Relaxed surfaces of SrMoO4 (I41/a)

Miller indices refer to the conventional cell with roughly a = 5.4 Å, c = 12.1 Å. A slab's termination, or an adsorbate's site, needn't be the most stable one. Unless it was free, the lattice is the bulk crystal's, which may come from another functional.

A (123) slab (10 Mo, 40 O and 10 Sr atoms), relaxed in r2SCAN:
60
Lattice="7.1091 0 0 -2.0593 11.923 0 0 0 25.7108" pbc="T T F"
O 0.498 1.127 7.298
O 5.774 3.481 7.69
O 3.016 4.274 7.66
O 3.716 1.5 8.055
Sr 0.661 4.766 8.141
Mo 4.186 3.169 8.377
Mo 0.705 1.205 8.982
O 5.851 5.949 9.327
O 1.276 2.837 9.482
Sr 2.098 11.515 9.542
O -0.345 11.713 9.485
O 1.242 9.064 9.749
O 6.228 0.934 9.764
O 3.883 8.052 9.806
O 1.722 6.182 9.962
O 4.27 3.353 10.173
Sr -1.238 9.501 10.221
Mo 2.284 7.793 10.467
Mo 5.834 5.954 11.07
O 3.656 10.376 11.288
Sr 2.284 4.067 11.564
O -0.24 4.602 11.592
O -0.616 7.541 11.563
O 3.844 0.562 11.845
O 4.218 5.766 11.799
Sr 5.779 2.279 11.95
O 1.226 1.662 12.072
O 2.267 7.898 12.245
O -0.398 10.677 12.235
Mo 2.272 0.368 12.654
Mo 3.709 10.488 13.057
O 6.378 0.179 13.476
O 3.714 2.958 13.466
O 4.755 9.194 13.639
Sr 0.202 8.577 13.761
O 1.763 5.09 13.911
O 2.137 10.294 13.866
O -0.512 3.315 14.147
O -0.888 6.254 14.119
Sr 3.696 6.789 14.146
O 2.325 0.48 14.423
Mo 0.147 4.902 14.64
Mo 3.697 3.063 15.243
Sr 0.11 1.355 15.49
O 1.711 7.503 15.537
O 4.258 4.674 15.748
O 2.098 2.804 15.905
O -0.247 9.922 15.947
O 4.739 1.792 15.962
O 4.705 8.019 16.229
O 4.266 11.066 16.226
Sr 1.823 11.264 16.168
O 0.129 4.907 16.383
Mo 5.276 9.651 16.729
Mo 1.795 7.687 17.334
Sr 5.32 6.09 17.569
O 2.265 9.356 17.656
O 0.207 7.375 18.021
O 2.965 6.582 18.05
O -1.626 9.729 18.413

A (123) slab (10 Mo, 40 O and 10 Sr atoms), relaxed in r2SCAN:
60
Lattice="7.1091 0 0 -2.0593 11.923 0 0 0 28.7709" pbc="T T F"
O 0.408 1.289 7.784
Mo 0.704 1.276 9.458
O -0.344 11.723 9.817
O 1.624 2.702 9.918
O 5.652 5.793 9.876
Sr 2.12 11.506 10.182
O 6.197 1.132 10.298
O 3.884 8.107 10.331
O 1.249 9.182 10.339
O 1.704 6.291 10.596
Sr -1.221 9.505 10.69
Mo 2.29 7.874 11.022
Mo 5.808 5.894 11.561
Sr 2.132 4.164 11.87
O 3.682 10.446 11.855
O -0.675 7.525 12.028
O -0.292 4.494 12.093
O 3.847 0.642 12.343
O 4.192 5.609 12.295
O 1.23 1.695 12.578
Sr 5.874 2.198 12.599
O -0.361 10.745 12.72
O 2.313 7.984 12.813
Mo 2.284 0.427 13.191
Mo 3.731 10.5 13.635
O 3.649 2.962 13.812
O 6.445 0.176 14.043
Sr 0.207 8.618 14.202
O 4.775 9.185 14.184
O 1.775 5.054 14.357
O 2.147 10.358 14.414
O -0.854 6.227 14.587
Sr 3.714 6.794 14.569
O -0.464 3.312 14.728
O 2.332 0.527 14.959
Mo 0.191 4.911 15.136
Mo 3.696 3.062 15.58
O 1.609 7.427 15.958
O 4.283 4.667 16.051
Sr 0.107 1.291 16.172
O 4.751 1.794 16.192
O 2.134 2.847 16.428
O -0.271 9.803 16.476
O 4.596 7.886 16.743
O 4.214 10.918 16.678
O 0.239 4.966 16.916
Sr 1.789 11.247 16.9
Mo 5.223 9.518 17.21
Mo 1.631 7.538 17.749
Sr 5.143 5.906 18.081
O 2.217 9.121 18.175
O 2.673 6.229 18.432
O 0.038 7.304 18.44
O -0.216 2.356 18.473
Sr 1.801 3.906 18.589
O 4.357 0.786 18.853
O 5.378 9.618 18.895
O 4.266 3.689 18.954
Mo 5.277 2.213 19.313
O 5.573 2.199 20.987

A (110) slab (6 Mo, 24 O and 6 Sr atoms), relaxed in r2SCAN:
36
Lattice="7.1091 0 0 -2.9904 6.4495 0 0 0 27.8291" pbc="T T F"
O 4.883 2.906 7.829
O 2.324 2.321 8.725
Mo 3.816 3.185 9.128
Sr 1.565 0.006 9.248
O 3.67 4.997 9.375
O -0.377 4.241 9.715
O 0.221 1.513 10.612
O 4.473 2.341 10.588
Mo 0.239 3.259 11.023
Sr 2.347 6.424 11.09
O 1.866 3.879 11.389
O -0.199 6.351 11.503
O -0.731 3.482 12.497
O 4.31 5.781 12.554
Sr 3.847 3.199 12.923
Mo 1.776 0.024 12.956
O 4.703 0.821 13.447
O 1.693 1.741 13.363
O -0.584 5.629 14.382
O 2.426 4.709 14.466
Sr 0.272 3.251 14.906
Mo 2.342 6.426 14.873
O -0.191 0.669 15.275
O 4.85 2.968 15.333
O 4.317 0.099 16.326
O 2.253 2.571 16.44
Sr 1.772 0.025 16.739
Mo 3.88 3.19 16.806
O -0.354 4.108 17.241
O 3.897 4.937 17.218
O 4.495 2.208 18.114
O 0.449 1.452 18.454
Sr 2.554 6.444 18.581
Mo 0.302 3.265 18.701
O 1.794 4.128 19.104
O -0.764 3.544 20.001
